Relaxed structures from a DFT study of an O vacancy in a stack of amorphous HfO2 between TaN(001) electrodes with 4.8 more O per nm²

They can include metastable forms and reference structures, such as a clean host or a free molecule. Learned potentials proposed many of the starting structures, and made any amorphous part.

A periodic cell (Hf57N65O125Ta65), relaxed in HSE06:
312
Lattice="11.2093 0 0 0 11.2093 0 -0.2153 0.2225 28.7962" pbc="T T T"
Ta 10.757 0.19 0.043
Ta 3.622 1.161 0.078
N 5.822 1.373 0.095
Ta 7.874 1.937 0.107
Ta 1.034 2.765 0.129
Ta 5.52 3.663 0.108
N 5.057 5.753 0.143
Ta 7.177 6.262 0.079
Ta 1.978 9.783 0.11
N 4.14 10.197 0.136
N 8.329 10.837 0.129
N 3.273 3.24 0.194
Ta 9.743 4.278 0.152
N 0.589 4.878 0.244
N 6.812 8.355 0.217
N 11.059 9.274 0.193
N 9.28 6.572 0.27
N 2.314 7.646 0.256
N 2.849 5.433 1.544
N 0.192 7.058 2.034
N 8.971 8.774 2.036
Ta 1.637 0.522 2.104
Ta 10.27 2.376 2.097
Ta 7.543 3.942 2.071
N 4.557 7.995 2.127
N 6.181 10.419 2.059
N 3.727 1.273 2.163
N 10.595 0.12 2.338
Ta 5.921 1.353 2.349
N 8.112 1.781 2.272
Ta 3.177 3.483 2.301
N 5.388 3.578 2.331
N 7.037 6.133 2.289
Ta 6.813 8.387 2.35
N 2.01 9.518 2.311
Ta 4.037 10.252 2.29
Ta 8.309 10.787 2.258
N 1.16 2.776 2.391
N 9.755 4.496 2.413
Ta 0.844 5.021 2.364
Ta 4.837 5.766 2.394
Ta 9.196 6.658 2.407
Ta 2.405 7.345 2.365
Ta 11.118 9.167 2.372
N 1.587 0.631 4.326
Ta 3.723 0.893 4.279
N 10.112 2.237 4.322
N 7.493 3.998 4.334
Ta 0.341 7.074 4.288
Ta 4.505 7.78 4.34
Ta 7.89 1.811 4.427
Ta 8.764 8.652 4.364
Ta 6.339 10.622 4.379
N 8.558 10.883 4.4
N 3.181 3.092 4.492
Ta 5.242 3.733 4.526
Ta 2.863 5.358 4.532
Ta 7.299 6.221 4.466
N 10.906 9.139 4.54
Ta 1.85 9.714 4.506
N 4.133 9.985 4.535
Ta 10.683 0.137 4.629
N 5.725 1.571 4.577
Ta 1.068 2.701 4.638
N 0.647 4.908 4.579
N 9.481 6.575 4.578
N 2.405 7.59 4.619
N 6.589 8.387 4.596
Ta 9.697 4.419 4.673
N 5.086 5.813 4.684
N 3.545 0.957 6.49
Ta 1.407 0.719 6.616
N 7.933 1.806 6.605
Ta 10.12 2.466 6.591
Ta 7.741 4.02 6.581
N 0.264 7.065 6.642
N 4.448 7.96 6.589
N 8.808 8.758 6.606
N 6.319 10.622 6.553
Ta 8.485 10.815 6.585
Ta 3.385 3.109 6.696
N 5.559 3.71 6.679
Ta 0.614 4.763 6.714
N 2.784 5.347 6.749
N 7.178 6.214 6.666
Ta 9.356 6.783 6.734
Ta 10.998 9.321 6.69
N 1.99 9.784 6.657
Ta 5.656 1.513 6.771
Ta 6.563 8.402 6.84
Ta 4.21 10.133 6.797
N 10.493 0.284 6.91
Ta 2.329 7.619 6.867
N 1.124 2.781 6.953
N 9.76 4.636 7.024
Ta 4.988 5.828 6.98
N 1.594 0.547 8.726
Ta 8.05 2.141 8.749
N 10.126 2.351 8.713
N 8.405 10.828 8.698
Ta 3.809 0.996 8.79
N 3.14 3.087 8.825
N 7.62 4.131 8.781
N 0.676 5.099 8.812
N 9.291 6.821 8.843
Ta 6.321 10.337 8.775
N 5.979 1.468 8.944
Ta 5.281 3.667 8.898
Ta 7.173 6.18 8.888
Ta 4.611 7.854 8.924
N 10.925 9.219 8.935
Ta 2.008 9.533 8.881
Ta 2.868 5.251 8.972
Ta 0.401 7.256 8.958
N 2.545 7.375 9.042
N 4.122 9.992 9.004
N 6.866 8.29 9.054
Ta 10.392 11.163 9.084
Ta 9.891 4.492 9.309
N 5.004 5.756 9.28
Ta 0.917 2.438 9.416
Ta 8.796 8.742 9.67
O 11.106 0.955 10.595
O 7.981 2.202 10.743
O 5.17 3.468 10.843
O 11.02 3.542 10.778
O 6.217 10.545 10.768
O 4.047 0.811 10.87
O 2.63 4.931 10.896
O 7.187 5.901 10.872
O 2.23 9.629 10.949
O 9.451 10.264 10.875
O 9.737 5.421 11.046
O 0.677 7.16 10.998
O 4.697 7.908 11.045
O 1.89 2.218 11.104
Hf 6.031 1.346 11.299
O 8.51 8.09 11.438
Hf 5.299 5.991 11.556
Hf 4.263 9.967 11.58
Hf 0.672 5.242 11.918
Hf 3.408 3.131 12.185
Hf 0.832 0.909 12.403
Hf 8.622 6.258 12.518
Hf 1.37 8.51 12.509
Hf 8.82 2.616 12.557
O 0.23 10.205 12.669
Hf 9.374 9.575 12.789
O 7.484 1.182 12.868
O 5.137 2.338 12.966
O 7.866 4.324 12.993
O 4.303 4.929 12.983
O 5.262 10.963 13.019
O 6.507 6.657 13.075
O 1.842 4.066 13.204
O 10.371 7.891 13.182
O 10.558 1.873 13.297
O 1.62 6.572 13.345
O 3.216 9.143 13.265
O 2.546 1.355 13.354
O 10.491 5.366 13.467
O 7.749 8.923 14.121
Hf 5.95 1.091 14.283
O 9.405 10.834 14.382
Hf 2.991 5.223 14.546
O 8.58 2.648 14.703
O 4.288 6.952 14.683
O 8.42 6.256 14.818
Hf 6.345 7.548 14.845
O 1.23 8.588 14.816
Hf -0.11 6.767 14.856
Hf 7.46 4.314 15.028
O 0.681 0.415 15.154
O 3.289 3.22 15.164
Hf 2.53 1.227 15.363
Hf 10.005 1.382 15.397
Hf 3.315 8.556 15.355
O 4.449 0.692 15.608
O 7.068 0.161 15.716
O 6.044 3.06 15.704
O 5.223 9.211 15.699
O 1.646 6.189 15.861
O 10.08 8.384 15.854
Hf 8.364 9.788 15.898
O 6.346 5.9 16.148
O -0.056 2.816 16.227
Hf 0.417 9.803 16.201
O 2.543 10.275 16.493
O 10.502 5.708 16.675
O 7.432 8.097 16.672
O 3.772 5.129 16.791
O 9.914 10.878 16.79
Hf 4.366 3.215 16.942
O 8.385 4.32 16.899
Hf 8.599 6.45 16.956
Hf 5.543 10.782 17.058
O 2.709 1.974 17.25
O 3.543 7.644 17.267
O 8.991 1.862 17.498
Hf 10.417 3.869 17.633
O 5.505 1.616 17.85
Hf 2.159 6.186 17.861
Hf 5.285 6.402 17.908
O 0.874 8.842 17.916
O 7.269 10.23 17.92
O 0.808 0.429 18.186
Hf 7.303 2.82 18.237
O 1.249 4.304 18.351
O 5.762 4.266 18.392
O 9.488 7.565 18.381
Hf 10.044 0.461 18.718
Hf 2.317 10.239 18.745
O 7.393 6.331 18.767
O 4.46 10.642 18.778
Hf 1.726 2.271 18.948
O 5.661 8.106 19.119
Hf 7.729 8.515 19.09
O 10.901 2.433 19.161
O 3.672 3.064 19.248
O 3.784 5.9 19.2
O 9.423 9.857 19.409
O 8.562 3.765 19.459
O 1.033 6.745 19.545
Hf 10.869 8.344 19.652
Hf 4.724 1.294 19.821
O 6.795 1.661 19.882
O 2.685 0.791 19.982
O 3.009 8.979 20.178
O 0.788 9.982 20.176
O 9.174 1.147 20.424
Hf 4.545 4.478 20.431
O 10.342 5.041 20.455
Hf 8.311 5.572 20.628
Hf 4.898 9.038 20.812
Hf 10.021 2.929 20.992
O 7.123 9.405 20.993
Hf 1.094 5.442 21.145
Hf 7.512 0.332 21.324
O 6.355 4.899 21.276
O 5.359 11.224 21.338
O 0.96 3.261 21.372
O 4.862 2.697 21.544
O 3.103 5.045 21.689
O 10.826 8.3 21.788
O 4.853 7.399 21.875
Hf 1.771 9.486 21.903
O 8.555 3.919 22.136
O 1.95 7.289 22.187
Hf 8.611 8.484 22.305
O 3.645 9.918 22.435
O 8.941 10.539 22.427
O 8.812 6.449 22.467
O 0.893 11.178 22.638
O 10.409 1.812 22.666
O 7.173 1.611 22.769
Hf 6.334 3.469 22.845
O 0.109 5.487 22.853
Hf 3.762 6.437 23.191
Hf 4.49 0.309 23.317
Hf 1.079 2.338 23.319
Hf 0.368 7.442 23.63
Hf 10.377 11.131 23.664
Hf 9.394 4.882 23.755
O 2.832 1.355 23.887
O 4.819 4.725 23.901
O 6.253 10.82 24.043
O 7.425 8.346 24.073
O 9.966 8.779 24.143
O 1.492 9.08 24.127
O 5.279 2.131 24.392
O 2.112 3.787 24.372
O 7.565 3.443 24.575
O 10.748 3.549 24.603
O 4.565 7.928 24.565
O 2.136 6.638 24.661
O 9.058 0.971 24.828
O 8.062 5.799 24.895
O 0.496 1.115 24.987
O 10.534 6.308 25.009
O 3.812 10.442 25.028
Hf 7.116 1.321 25.075
Hf 6.074 9.279 25.331
Hf 3.932 3.459 25.414
Hf 8.82 7.611 25.484
Hf 2.898 8.454 25.563
Hf 2.283 0.391 25.74
Hf 0.932 4.892 25.686
Hf 10.072 2.252 26.286
Hf 7.423 4.505 26.396
O 2.817 4.741 26.596
O 7.832 9.05 26.588
O 6.306 11.193 26.559
O 3.371 1.728 26.687
O 7.847 2.265 26.802
O 5.416 3.885 26.781
O 9.442 4.363 26.833
O 1.952 9.894 26.826
O 0.638 3.207 26.894
O 10.33 0.365 26.985
O 7.1 6.489 26.97
O 0.956 6.502 27.09
O 3.491 7.237 27.095
O 10.011 8.05 27.106
O 5.062 9.096 27.105
Ta 2.576 5.867 28.276
Ta 5.988 10.573 28.372
Ta 8.736 8.953 28.452
N 1.366 0.929 28.61
N 7.397 4.339 28.636
Ta -0.053 7.323 28.636
N 9.84 2.423 28.654
Ta 4.351 8.1 28.729

A periodic cell (Hf57N65O125Ta65), relaxed in HSE06:
312
Lattice="11.2093 0 0 0 11.2093 0 -0.2153 0.2225 28.7962" pbc="T T T"
Ta 10.86 0.169 0.148
Ta 3.826 1.204 0.055
N 5.898 1.389 0.06
Ta 7.909 1.956 0.139
Ta 5.581 3.646 0.122
N 5.167 5.788 0.085
Ta 1.112 2.73 0.195
N 3.352 3.221 0.202
Ta 9.773 4.284 0.201
Ta 7.338 6.291 0.164
N 6.957 8.339 0.243
N 11.113 9.242 0.203
Ta 2.026 9.738 0.155
N 4.175 10.187 0.169
N 8.492 10.828 0.153
N 0.633 4.846 0.253
N 9.421 6.579 0.263
N 2.383 7.653 0.275
N 2.933 5.444 1.504
N 6.33 10.361 2.023
Ta 1.618 0.533 2.079
N 3.708 1.25 2.139
Ta 10.327 2.359 2.141
Ta 7.675 3.941 2.071
N 0.285 7.048 2.108
N 4.645 7.98 2.124
N 9.033 8.77 2.124
Ta 5.91 1.338 2.34
N 8.144 1.796 2.332
Ta 3.253 3.478 2.298
N 5.488 3.573 2.321
Ta 0.948 5.006 2.344
N 7.082 6.032 2.29
N 2.153 9.552 2.304
Ta 4.205 10.266 2.308
Ta 8.413 10.814 2.329
N 10.607 0.144 2.397
N 1.228 2.775 2.402
Ta 4.898 5.744 2.359
Ta 9.24 6.635 2.37
Ta 2.502 7.334 2.379
Ta 6.894 8.238 2.366
Ta 11.188 9.206 2.424
N 9.879 4.492 2.453
N 1.722 0.671 4.279
Ta 3.844 0.916 4.261
N 7.591 4.025 4.334
Ta 0.353 7.174 4.345
Ta 4.63 7.816 4.342
N 10.179 2.225 4.35
Ta 7.298 6.277 4.399
Ta 8.843 8.789 4.431
Ta 6.436 10.61 4.364
Ta 8.001 1.857 4.513
N 3.281 3.118 4.502
Ta 5.376 3.744 4.518
Ta 2.919 5.373 4.486
Ta 1.911 9.713 4.46
N 4.204 10.007 4.544
N 8.648 10.98 4.467
Ta 10.835 0.157 4.587
N 5.854 1.579 4.589
Ta 1.127 2.758 4.597
N 0.707 4.985 4.557
N 9.463 6.623 4.587
N 2.481 7.597 4.579
Ta 9.789 4.421 4.671
N 5.129 5.821 4.691
N 6.699 8.424 4.659
N 10.968 9.213 4.68
N 3.638 0.999 6.48
N 6.341 10.621 6.539
Ta 1.512 0.723 6.555
Ta 10.171 2.494 6.594
Ta 7.813 4.032 6.605
N 4.537 7.992 6.618
N 2.097 9.806 6.593
Ta 8.453 10.767 6.603
N 8.017 1.804 6.653
Ta 3.473 3.128 6.71
N 5.643 3.738 6.705
Ta 0.725 4.803 6.72
N 2.854 5.375 6.698
N 7.216 6.221 6.674
N 0.362 7.062 6.672
N 8.911 8.774 6.685
N 10.545 0.238 6.772
Ta 5.732 1.542 6.79
Ta 9.375 6.791 6.811
Ta 2.455 7.656 6.789
N 1.196 2.792 6.879
Ta 6.642 8.386 6.883
Ta -0.048 9.246 6.917
Ta 4.263 10.167 6.852
N 9.854 4.656 7.003
Ta 4.999 5.816 6.991
N 1.655 0.585 8.711
N 10.244 2.367 8.697
Ta 3.856 0.94 8.788
Ta 8.149 2.144 8.766
N 3.156 3.098 8.818
N 7.722 4.149 8.795
N 0.737 5.075 8.803
Ta 6.397 10.372 8.793
N 8.487 10.885 8.754
Ta 5.259 3.701 8.899
Ta 7.383 6.224 8.904
Ta 0.249 7.227 8.949
N 2.465 7.436 8.921
Ta 4.614 7.798 8.927
Ta 1.936 9.608 8.851
Ta 10.541 11.265 8.874
N 6.021 1.501 8.951
Ta 2.923 5.308 8.962
N 9.387 6.763 8.988
N 4.141 9.946 9.03
N 7 8.346 9.07
N 10.875 9.254 9.16
Ta 9.94 4.459 9.322
N 5.13 5.756 9.268
Ta 1.037 2.471 9.412
Ta 8.88 8.895 9.864
O -0.074 0.897 10.557
O 8.023 2.206 10.783
O -0.058 3.532 10.764
O 6.203 10.568 10.776
O 4.079 0.788 10.898
O 5.181 3.438 10.882
O 2.755 5.022 10.906
O 7.208 5.87 10.894
O 2.167 9.624 10.935
O 0.625 7.109 10.987
O 4.676 7.855 11.046
O 1.955 2.196 11.101
O 9.719 5.268 11.099
Hf 6.084 1.359 11.225
O 9.129 10.295 11.172
Hf 5.298 5.918 11.539
O 8.59 7.994 11.543
Hf 4.21 9.894 11.502
Hf 0.71 5.207 11.907
Hf 3.469 3.034 12.232
Hf 0.775 0.885 12.358
Hf 8.608 6.163 12.521
Hf 1.27 8.478 12.472
Hf 8.777 2.539 12.65
O 0.174 10.201 12.727
O 7.482 1.046 12.894
O 5.157 2.11 13.002
O 4.391 4.833 13.027
Hf 9.312 9.534 12.978
O 7.801 4.258 13.063
O 6.508 6.639 13.089
O 5.228 10.546 13.099
O 1.889 4.031 13.174
O 10.399 7.87 13.25
O 3.076 9.117 13.249
O 10.52 1.81 13.323
O 1.631 6.562 13.324
O 2.494 1.296 13.364
O 10.527 5.303 13.464
Hf 5.912 0.708 14.198
O 7.671 9.002 14.211
Hf 3.003 5.198 14.498
O 4.221 6.979 14.648
O 9.541 10.711 14.692
O 8.565 2.62 14.775
O 8.515 6.186 14.847
Hf 6.247 7.571 14.812
Hf 11.052 6.697 14.856
O 1.127 8.525 14.896
O 3.376 3.197 15.115
Hf 7.441 4.318 15.099
O 0.621 0.479 15.296
Hf 3.212 8.587 15.276
Hf 2.503 1.227 15.368
O 4.426 0.691 15.617
Hf 9.966 1.432 15.596
O 5.114 9.226 15.712
O 7.002 0.13 15.841
O 1.584 6.045 15.798
O 9.932 8.264 15.954
O 6.188 3.049 16.069
O 6.257 5.869 16.054
Hf 0.259 9.833 16.143
Hf 8.278 9.752 16.084
O -0.114 2.924 16.301
O 2.484 10.298 16.464
O 7.283 8.034 16.623
O 3.714 5.123 16.767
O 10.544 5.791 16.84
Hf 8.622 6.545 16.932
Hf 4.313 3.21 16.964
O 8.396 4.398 16.98
Hf 5.401 10.74 17.101
O 9.819 10.729 17.123
O 2.61 2.062 17.211
O 3.417 7.641 17.217
O 8.937 1.825 17.467
Hf 10.328 3.951 17.735
Hf 2.063 6.182 17.766
Hf 5.165 6.413 17.838
O 5.326 1.549 17.916
O 0.761 8.918 17.893
O 7.099 10.05 17.965
O 0.779 0.529 18.09
Hf 7.193 2.622 18.057
O 5.666 4.269 18.43
O 9.294 7.681 18.515
O 1.223 4.339 18.551
O 7.244 6.35 18.669
Hf 2.205 10.309 18.656
O 4.352 10.515 18.845
Hf 10.131 0.304 19.009
Hf 1.629 2.277 18.959
O 10.748 2.365 19.144
O 3.66 5.906 19.156
O 5.471 8.03 19.208
Hf 7.507 8.519 19.25
O 3.588 2.988 19.254
O 0.891 6.778 19.392
O 8.227 3.516 19.527
Hf 10.839 8.4 19.581
O 6.875 1.22 19.68
O 9.111 9.851 19.752
O 2.607 0.755 19.938
Hf 4.649 1.247 19.9
O 10.144 4.943 19.948
O 0.404 10.298 19.984
O 2.608 9.051 20.209
Hf 4.517 4.444 20.288
Hf 7.968 5.401 20.358
Hf 1.016 5.311 20.808
O 9.335 1.084 20.879
Hf 9.882 3.071 20.875
Hf 4.575 9.053 20.85
O 0.885 3.192 21.114
O 8.399 7.232 21.056
O 6.837 9.34 21.108
Hf 7.373 0.228 21.321
O 5.199 2.726 21.286
O 6.185 5.079 21.286
O 5.232 11.214 21.44
O 3.02 4.733 21.583
O -0.101 8.38 21.62
O 4.566 7.423 21.948
Hf 1.431 9.819 21.87
O 1.833 6.769 22.013
O 8.387 4.199 22.073
O 0.593 0.362 22.324
O 10.92 5.391 22.413
O 3.38 9.932 22.404
Hf 8.285 8.529 22.59
O 8.757 10.447 22.644
O 3.057 1.628 22.838
O 7.311 1.612 22.756
O 10.278 2.613 22.808
Hf 6.335 3.502 22.828
Hf 3.544 6.159 23.014
Hf 1.347 2.414 23.09
Hf 10.035 0.684 23.219
Hf 0.428 7.249 23.418
Hf 4.248 0.199 23.48
Hf 9.588 4.595 23.758
O 4.819 4.657 23.836
O 1.28 9.045 23.837
O 9.763 8.081 23.851
O 6.167 10.854 24.134
O 7.289 8.158 24.239
O 5.228 2.091 24.374
O 2.116 3.788 24.393
O 2.245 6.755 24.525
O 0.595 1.217 24.642
O 7.537 3.378 24.58
O 8.208 5.671 24.718
O 4.541 8.577 24.682
O 9.071 1.03 24.935
O 10.715 3.536 24.943
O 10.774 6.058 24.895
O 3.063 10.85 24.999
Hf 7.054 1.332 25.107
Hf 2.758 8.668 25.42
Hf 3.982 3.442 25.487
Hf 6.203 9.365 25.493
Hf 8.867 7.39 25.595
Hf 0.944 4.797 25.887
Hf 1.678 0.601 26.28
Hf 10.028 2.271 26.416
Hf 7.49 4.498 26.386
O 2.915 4.808 26.577
O 8.055 9.063 26.572
O 6.451 11.231 26.636
O 3.351 1.799 26.672
O 7.894 2.318 26.835
O 5.497 3.878 26.757
O 10.813 0.471 26.925
O 0.773 3.002 26.938
O 9.513 4.443 26.922
O 7.347 6.482 26.913
O 1.812 9.837 26.909
O 3.514 7.457 27.015
O 1.043 6.507 27.106
O 10.155 7.968 27.069
O 5.244 9.202 27.233
Ta 2.745 5.986 28.24
Ta 8.828 8.979 28.422
Ta 6.131 10.562 28.524
N 1.557 0.896 28.596
N 7.417 4.355 28.633
Ta 0.025 7.319 28.645
N 9.898 2.393 28.703
Ta 4.399 8.142 28.727
